Relaxed structures: amorphous Si42Nb32Ge26 oxide

A learned potential made each cell by melting and quenching, and DFT then relaxed it at 0 K.

A cell of the glass, with its volume free (Ge8Nb10O67Si13), relaxed in r2SCAN+rVV10:
98
Lattice="11.6307 0 0 0 11.6307 0 0 0 11.6307" pbc="T T T"
O 2.934 3.559 0.006
Ge 1.884 2.163 0.175
O 1.515 9.619 0.43
Ge 2.455 4.992 0.918
O 9.008 11.045 0.95
O 0.692 5.169 1.063
O 9.431 5.756 1.1
O 10.396 2.139 1.258
Nb 10.33 0.321 1.816
O 1.565 2.121 1.88
Nb 10.914 5.524 2.232
O 3.517 8.661 2.294
Nb 1.892 9.795 2.278
O 0.172 11.024 2.353
O 2.932 5.139 2.56
O 2.754 11.381 2.584
O 11.185 6.938 3.266
O 10.763 4.038 3.354
O 9.545 0.83 3.648
Nb 2.093 1.378 3.592
O 0.925 8.95 3.64
O 5.528 4.273 3.734
O 6.513 8.22 3.705
Nb 4.615 8.3 3.769
O 3.142 2.81 4.015
O 0.343 1.626 4.196
Nb 3.906 4.643 4.151
O 7.77 5.949 4.316
O 9.117 8.219 4.33
O 4.125 6.717 4.401
Nb 10.42 2.679 4.633
Si 7.704 7.553 4.64
O 8.611 3.255 4.81
Nb 11.041 8.451 4.838
O 4.047 9.669 4.863
O 10.26 10.28 5.031
Si 9.331 11.572 5.041
O 2.723 0.35 5.064
O 7.746 11.481 5.349
Ge 7.845 4.676 5.498
Si 3.729 10.981 5.814
O 5.158 0.088 5.948
O 10.796 6.827 5.894
O 11.318 3.49 6.014
O 3.331 4.767 5.999
O 9.921 1.085 6.109
O 7.258 7.715 6.2
O 0.586 8.922 6.231
O 6.347 4.311 6.297
Si 6.654 0.325 6.475
O 8.929 5.156 6.789
O 6.818 1.859 6.938
O 0.511 11.42 7.025
O 3.034 10.44 7.129
Si 10.165 6.113 7.202
Si 6.184 3.227 7.506
O 4.999 8.176 7.456
Ge 10.851 0.719 7.648
Si 0.138 3.63 7.604
Ge 3.256 4.218 7.628
Si 6.55 7.682 7.649
O 1.715 3.401 7.815
Nb 1.307 9.749 7.849
O 6.945 11.073 7.761
O 4.6 3.109 7.877
O 11.241 5.119 7.972
O 9.612 7.241 8.24
O 10.998 2.36 8.291
O 6.574 6.217 8.309
O 7.212 8.721 8.712
O 9.85 11.372 8.68
O 7.018 3.725 8.817
O 3.205 5.52 8.788
O 0.101 8.572 8.847
O 2.647 8.649 8.752
Si 4.238 8.714 8.824
Si 6.6 10.193 9.046
O 4.996 10.101 9.269
O 1.171 10.966 9.355
Si 6.81 5.177 9.526
Si 10.382 7.996 9.48
O 4.697 7.688 10.008
Ge 4.082 6.083 10.192
O 9.667 9.252 10.247
O 7.398 10.862 10.287
O 8.031 5.683 10.441
O 9.242 1.448 10.54
O 5.486 5.081 10.469
Nb 9.254 11.113 10.502
O 10.476 6.806 10.603
O 0.529 2.464 10.739
O 10.096 4.164 10.748
Ge 1.184 11.033 11.047
Ge 10.458 2.523 11.134
Si 9.497 5.612 11.085
O 2.463 0.572 11.404
O 11.171 11.536 11.481
O 3.062 6.292 11.592

A cell of the glass, with its volume free (Ge8Nb10O67Si13), relaxed in r2SCAN+rVV10:
98
Lattice="11.5841 0 0 0 11.5841 0 0 0 11.5841" pbc="T T T"
O 7.933 1.868 0.237
O 9.582 5.85 0.158
O 3.199 1.163 0.427
O 5.146 5.886 0.787
Ge 11.164 6.126 0.838
O 0.099 7.811 0.791
Nb 4.25 7.545 0.9
O 4.514 3.3 1.064
O 7.014 4.172 1.425
O 3.14 9.352 1.42
Si 5.45 4.497 1.562
Nb 2.564 11.362 1.572
Ge 8.032 2.778 1.713
O 2.621 6.992 1.674
Nb 1.407 8.555 1.967
O 0.959 10.379 2.111
O 9.521 3.533 2.226
O 5.306 7.985 2.42
O 11.01 5.749 2.529
O 1.975 1.132 2.905
O 7.424 1.688 2.954
O 5.12 4.724 3.148
O 3.885 11.14 3.07
Nb 9.766 4.841 3.66
O 1.07 8.078 3.74
O 7.909 4.411 4.032
Ge 3.045 0.631 4.21
Ge 5.249 7.933 4.162
Si 7.803 1.063 4.387
Ge 6.32 4.989 4.369
O 7.779 11.036 4.353
O 10.749 3.718 4.737
O 3.651 7.507 4.657
O 6.322 6.684 4.79
O 9.244 1.567 4.905
O 9.469 6.346 4.873
O 5.802 9.386 4.913
O 4.013 1.784 5.163
Ge 2.01 7.658 5.157
O 8.344 8.711 5.381
Si 7.27 9.903 5.388
O 6.699 1.495 5.508
O 2.22 11.355 5.515
Si 10.203 2.528 5.735
O 5.782 4.077 5.769
O 1.365 6.167 5.791
O 10.979 10.554 5.88
Si 9.082 7.422 6.025
O 11.502 1.751 6.308
O 1.744 8.778 6.434
O 1.599 3.727 6.539
Nb 5.225 1.711 6.631
O 3.652 5.391 6.733
O 10.462 7.921 6.739
Si 2.053 5.216 6.892
O 7.054 10.532 6.863
O 9.476 3.313 6.953
Nb 0.002 9.444 7.017
Si 5.007 4.627 7.093
Ge 2.571 0.018 7.217
O 8.107 6.839 7.201
O 4.342 0.158 7.28
Si 0.899 2.522 7.353
O 2.105 1.586 7.843
O 4.72 3.165 7.761
O 5.912 5.595 7.944
O 6.649 1.205 8.223
O 1.572 10.59 8.241
Si 6.967 6.723 8.345
Si 6.99 11.189 8.332
O 11.563 3.125 8.537
Si 9.954 3.456 8.523
O 1.724 5.505 8.472
O 6.181 8.105 8.636
O 10.827 10.001 8.748
O 9.937 5.017 8.976
O 8.433 10.988 9.048
O 5.901 10.512 9.343
O 9.008 2.482 9.357
O 7.592 6.348 9.783
O 9.955 7.792 9.78
Si 6.145 9.036 9.985
Nb 7.168 2.278 10.088
O 6.791 3.931 10.062
Ge 9.28 6.199 10.053
Nb 9.359 9.609 10.052
Nb 0.548 11.019 10.078
O 0.311 1.117 10.156
Nb 2.171 5.095 10.279
O 3.09 3.462 10.515
O 5.285 1.788 10.568
O 7.626 9.066 10.705
O 3.174 6.461 10.754
O 5.023 8.579 11.046
O 10.488 10.415 11.222
O 1.833 10.654 11.324
Si 4.048 2.394 11.38
O 0.697 5.177 11.447

A cell of the glass, with its volume free (Ge8Nb10O67Si13), relaxed in r2SCAN+rVV10:
98
Lattice="11.2586 0 0 0 11.2586 0 0 0 11.2586" pbc="T T T"
O 10.226 3.406 0.031
O 0.712 8.193 0.118
Ge 2.116 0.738 0.429
O 3.393 5.436 0.413
O 7.87 6.41 0.832
O 7.676 0.074 0.968
O 1.232 2.114 1.011
O 0.649 5.273 1.065
Si 4.879 5.366 1.076
O 5.398 6.844 1.528
O 5.256 10.421 1.478
Nb 11.221 3.374 1.641
Nb 0.799 6.984 1.588
O 7.259 8.778 1.599
Si 6.834 10.293 1.848
O 2.811 11.237 1.847
Si 6.945 7.243 1.877
O 4.783 1.643 2.179
O 7.341 3.118 2.174
Si 4.319 0.111 2.409
O 4.814 4.393 2.361
O 2.484 7.259 2.434
O 9.741 4.611 2.532
O 10.099 2.19 2.587
Ge 5.718 2.969 2.813
O 10.689 7.134 2.803
O 1.14 3.76 3.236
Ge 8.708 3.056 3.325
O 7.334 6.889 3.414
O 7.035 10.677 3.401
Si 3.132 7.204 3.945
O 4.511 10.824 3.955
Nb 9.621 5.84 4.062
O 4.733 7.257 4.151
O 8.263 1.756 4.479
O 5.802 2.741 4.53
O 8.464 4.372 4.559
O 2.574 5.846 4.587
O 2.491 8.606 4.574
Si 5.997 10.551 4.644
O 11.076 5.279 4.935
Nb 1.628 4.188 4.953
O 3.048 2.883 5.22
Nb 6.381 7.204 5.169
O 6.226 9.12 5.333
Si 6.923 1.885 5.364
O 8.691 7.033 5.425
O 2.05 0.337 5.567
O 6.276 5.383 5.594
O 6.323 0.429 5.729
Nb 2.07 9.747 5.972
O 0.796 2.728 6.072
Si 2.177 1.863 6.178
O 0.243 9.623 6.387
O 7.116 2.66 6.772
Ge 7.097 4.377 6.816
O 1.822 5.082 6.907
O 4.73 7.367 7.004
O 10.756 6.751 7.134
O 3.573 10.087 7.119
Ge 8.939 6.707 7.221
O 7.098 7.317 7.217
O 2.162 8.039 7.242
O 8.67 4.974 7.274
O 9.112 9.784 7.648
O 2.82 1.726 7.675
Si 10.682 10.095 7.738
O 11.021 0.439 7.766
Nb 1.172 6.497 7.753
O 5.973 4.761 8.144
Ge 5.712 6.477 8.262
Nb 3.943 8.682 8.322
O 9.808 2.8 8.602
O 9.021 7.527 8.787
Si 10.788 1.543 8.924
Nb 7.763 8.988 8.908
O 5.634 9.07 8.886
O 0.177 9.342 8.996
O 7.258 11.056 8.957
Si 2.542 2.234 9.19
O 4.063 6.564 9.188
O 0.935 2.162 9.41
O 3.142 3.726 9.39
O 1.453 6.017 9.584
O 6.657 6.97 9.766
O 2.69 9.032 9.758
O 8.347 4.964 9.947
Ge 3.037 5.347 9.974
O 9.995 0.68 10.09
Ge 9.008 3.389 10.056
Si 1.166 9.33 10.294
Nb 8.152 0.374 10.419
O 3.164 1.265 10.363
O 7.745 2.226 10.395
O 8.428 9.455 10.485
Si 7.226 5.774 10.744
O 1.084 10.767 11.019
O 5.934 4.866 11.187

A cell of the glass, with its volume free (Ge8Nb10O67Si13), relaxed in r2SCAN+rVV10:
98
Lattice="11.4143 0 0 0 11.4143 0 0 0 11.4143" pbc="T T T"
O 0.438 1.437 0.641
O 5.219 11.244 0.597
O 5.274 2.509 0.899
Si 6.147 1.122 0.996
O 1.63 6.024 1.438
Nb 5.375 8.388 1.705
O 3.512 8.828 1.96
O 0.026 10.359 2.084
O 5.642 6.649 2.187
Nb 11.403 0.862 2.405
O 6.874 0.987 2.411
O 6.549 9.363 2.677
O 9.888 1.601 2.78
Si 1.84 5.696 3.029
O 2.553 4.237 3.138
O 8.06 6.775 3.098
O 5.394 4.129 3.21
O 9.959 8.553 3.351
Nb 6.698 5.465 3.549
Si 11.169 9.588 3.487
O 1.332 1.383 3.67
O 0.392 5.639 3.75
O 2.771 6.85 3.683
Nb 2.947 8.793 3.727
O 2.984 10.722 3.84
O 8.15 4.328 3.878
Si 6.961 0.778 4.006
Ge 3.923 3.617 4.01
O 1.057 8.81 4.046
O 3.849 1.888 4.084
Si 8.948 7.603 4.159
Si 2.669 0.807 4.396
O 4.739 8.568 4.445
O 10.829 10.874 4.441
O 8.092 11.084 4.51
O 5.673 11.309 4.515
O 7.126 2.145 4.79
Nb 6.309 9.541 4.834
O 7.864 8.468 5.002
Ge 8.535 3.179 5.183
O 6.029 5.926 5.223
Ge 11.018 5.534 5.294
O 9.715 6.684 5.26
O 10.337 3.921 5.488
O 3.989 4.3 5.623
O 9.576 1.768 5.74
Nb 9.548 11.17 5.912
O 2.489 0.588 6.001
Si 4.801 5.531 6.28
O 3.847 6.826 6.435
O 10.14 9.437 6.511
O 0.704 5.763 6.629
O 7.88 3.893 6.656
O 6.11 9.478 6.716
O 1.177 2.928 6.774
O 3.247 9.405 6.815
Nb 10.959 2.624 7.133
O 8.185 11.111 7.233
O 10.803 0.559 7.313
Si 3.371 7.938 7.512
Nb 2.927 11.139 7.622
O 5.36 5.126 7.727
O 1.869 7.65 8.002
Ge 7.218 9.884 8.028
O 4.497 0.484 8.108
Si 0.738 6.496 8.088
Ge 10.04 8.728 8.138
Si 8.45 3.796 8.167
O 10.064 4.025 8.165
O 10.679 7.128 8.333
O 8.318 8.604 8.51
O 8.18 2.268 8.705
O 4.469 7.913 8.702
O 1.524 0.102 8.754
Ge 11.148 0.091 9.036
O 7.644 4.86 9.061
O 11.086 9.723 9.111
Si 6.036 4.919 9.182
O 11.372 1.996 9.28
O 1.218 5.581 9.343
O 6.4 10.483 9.413
O 3.448 10.133 9.672
O 5.495 3.555 9.852
O 9.619 0.172 10.025
Nb 4.758 11.233 10.076
O 5.699 6.139 10.164
Si 4.64 7.351 10.206
Ge 8.596 1.576 10.261
O 3.884 1.547 10.369
O 3.236 6.8 10.777
Ge 11.189 2.632 10.942
Si 4.482 2.922 10.943
O 7.167 1.174 11.141
Nb 1.983 5.343 11.112
O 9.461 2.8 11.188
O 3.321 4.039 11.225
O 5.347 8.436 11.215
O 0.561 4.09 11.365

A cell of the glass, with its volume free (Ge8Nb10O67Si13), relaxed in r2SCAN+rVV10:
98
Lattice="11.8069 0 0 0 11.8069 0 0 0 11.8069" pbc="T T T"
O 9.699 3.946 0.088
O 4.287 5.046 0.186
O 3.986 7.77 0.212
Si 5.454 10.892 0.214
O 6.863 11.676 0.223
Si 4.161 1.74 0.301
O 4.247 0.151 0.488
O 0.155 2.738 0.581
O 2.69 2.253 0.679
O 11.388 6.148 0.716
O 10.001 8.46 0.695
Si 1.232 1.582 0.888
O 7.29 4.309 1.021
O 8.377 1.858 1.151
Si 8.689 3.455 1.224
O 2.361 9.883 1.213
Si 7.856 0.338 1.424
O 5.148 2.498 1.376
Nb 5.451 4.352 1.39
O 2.085 6.675 1.442
O 5.301 9.816 1.41
Ge 3.798 8.899 1.505
O 9.067 11.086 1.467
Ge 10.046 9.731 1.886
Si 0.604 6.368 1.966
O 11.573 10.556 2.167
O 1.105 1.014 2.413
O 9.284 3.871 2.681
O 7.037 0.248 2.811
O 0.656 4.989 2.811
O 0.131 7.635 2.853
O 5.121 5.03 3.039
O 3.778 8.3 3.117
Si 0.534 11.528 3.179
O 9.755 8.956 3.454
O 2.63 3.524 3.84
O 1.719 10.704 3.954
O 4.476 1.09 4.092
Si 1.691 4.825 4.058
Si 10.926 8.009 4.067
Si 8.682 3.789 4.186
O 2.484 6.225 4.236
Nb 6.504 1.2 4.376
O 8.078 2.324 4.404
O 7.522 4.944 4.355
Si 3.524 7.451 4.447
O 11.397 0.293 4.452
O 10.34 6.638 4.691
O 5.631 3.098 4.841
Nb 5.751 5.075 5.027
O 4.949 6.826 4.952
Nb 3.717 2.45 5.051
O 11.791 8.758 5.226
O 9.82 4 5.322
O 0.712 4.642 5.344
Ge 1.51 9.602 5.311
O 1.942 1.51 5.421
O 2.846 8.524 5.511
Ge 10.928 5.291 5.63
O 6.707 0.226 5.76
O 3.895 4.403 5.888
Nb 0.532 0.665 6.048
O 1.195 10.79 6.622
O 6.411 5.259 6.805
O 4.039 1.907 6.862
O 11.756 1.968 7.293
O 10.924 5.735 7.319
O 3.616 6.568 7.342
O 8.502 7.281 7.357
Ge 3.366 4.838 7.523
O 1.66 4.431 7.806
Ge 7.146 6.33 7.971
Ge 0.839 3.02 8.424
O 4.006 9.029 8.492
Nb 9.831 6.564 8.62
Si 4.28 7.44 8.562
O 4.219 3.828 8.66
O 5.89 7.286 8.664
O 4.174 11.762 8.737
Nb 3.929 1.868 8.777
O 2.09 1.899 9.011
O 8.229 5.586 9.173
O 10.334 8.202 9.434
Si 3.993 10.324 9.482
O 11.502 3.391 9.65
O 3.589 6.628 9.772
O 10.758 5.888 10.191
O 2.533 10.312 10.158
O 4.602 2.071 10.585
O 5.192 10.209 10.574
O 1.234 7.416 10.82
Nb 11.238 7.823 11.117
Nb 11.513 4.299 11.334
O 1.541 4.812 11.263
O 0.06 9.633 11.266
Nb 2.787 6.344 11.451
Ge 1.549 10.465 11.574
O 1.079 0.337 11.675

A cell of the glass, with its volume free (Ge8Nb10O67Si13), relaxed in r2SCAN+rVV10:
98
Lattice="11.2034 0 0 0 11.2034 0 0 0 11.2034" pbc="T T T"
O 0.287 9.468 0.04
Nb 10.947 1.327 0.45
Ge 1.789 8.64 0.356
Ge 9.868 9.306 0.72
O 4.298 0.268 0.937
O 1.542 0.871 0.861
O 2.027 4.817 0.889
O 8.72 6.217 0.986
O 7.026 9.874 1.093
O 9.601 10.999 1.058
O 9.389 2.218 1.169
O 4.734 2.98 1.541
Si 2.82 0.189 1.609
O 4.834 8.848 1.693
O 1.666 7.651 1.846
O 2.304 9.859 1.897
O 6.889 1.408 2.156
O 9.913 8.252 2.154
O 10.961 5.76 2.284
Si 9.582 6.642 2.294
Nb 1.659 5.712 2.487
Nb 8.686 1.21 2.615
Nb 4.982 1.52 2.75
O 3.643 6.26 2.812
Ge 4.649 7.658 2.95
Nb 6.704 9.725 2.894
O 3.121 1.011 2.989
O 10.745 1.1 3.052
O 8.276 10.6 3.406
O 5.471 10.929 3.525
O 8.698 6.411 3.614
O 6.272 7.944 3.615
Nb 1.759 8.757 3.588
O 0.483 10.037 3.806
O 1.796 4.484 3.892
O 8.65 2.399 4.108
O 1.055 7.129 4.1
O 3.649 8.682 4.138
O 5.18 2.652 4.206
Si 0.041 0.299 4.348
O 6.539 4.959 4.355
Si 7.895 5.737 4.836
Si 5.48 3.975 5.11
O 1.259 0.982 5.188
O 4.136 4.813 5.375
O 10.06 11.191 5.415
O 10.882 2.993 5.541
Si 9.275 3.079 5.458
O 8.893 4.647 5.497
Ge 2.424 4.699 5.529
O 1.851 8.878 5.786
O 10.372 8.289 5.915
O 7.501 6.808 5.991
O 4.872 7.258 6.131
Si 0.914 2.197 6.222
Nb 3.845 8.807 6.277
O 2.137 3.229 6.409
O 1.773 6.087 6.356
Ge 0.742 7.55 6.365
O 6.064 3.442 6.494
O 4.899 10.219 6.459
Ge 9.875 9.874 6.564
O 8.708 2.326 6.765
Si 6.263 7.064 7.006
O 8.257 10.073 7.128
Ge 7.169 2.595 7.527
O 6.543 1.012 7.749
O 0.551 1.601 7.674
O 6.363 8.417 7.84
O 11.003 10.214 7.859
O 6.024 5.794 7.96
O 3.122 8.768 8.045
O 0.424 7.398 8.09
Nb 6.592 10.343 8.071
Si 0.498 0.266 8.576
O 7.486 3.724 8.814
O 2.028 11.046 8.93
Si 3.189 9.961 9.144
O 1.25 5.057 9.227
Si 6.765 5.125 9.23
O 4.715 10.487 9.205
Si 0.671 6.575 9.451
O 7.89 6.168 9.707
O 7.036 10.296 9.813
O 10.85 0.653 9.912
O 2.994 3.046 10.133
O 5.714 1.916 10.189
O 10.467 6.381 10.228
O 5.65 4.792 10.367
O 1.746 7.287 10.421
O 5.57 8.037 10.474
Ge 1.608 4.003 10.559
Si 8.978 6.793 10.687
O 8.92 8.428 10.739
O 3.143 9.443 10.706
Nb 4.776 3.17 10.863
O 0.239 3.044 11.033
Nb 5.465 9.635 11.041
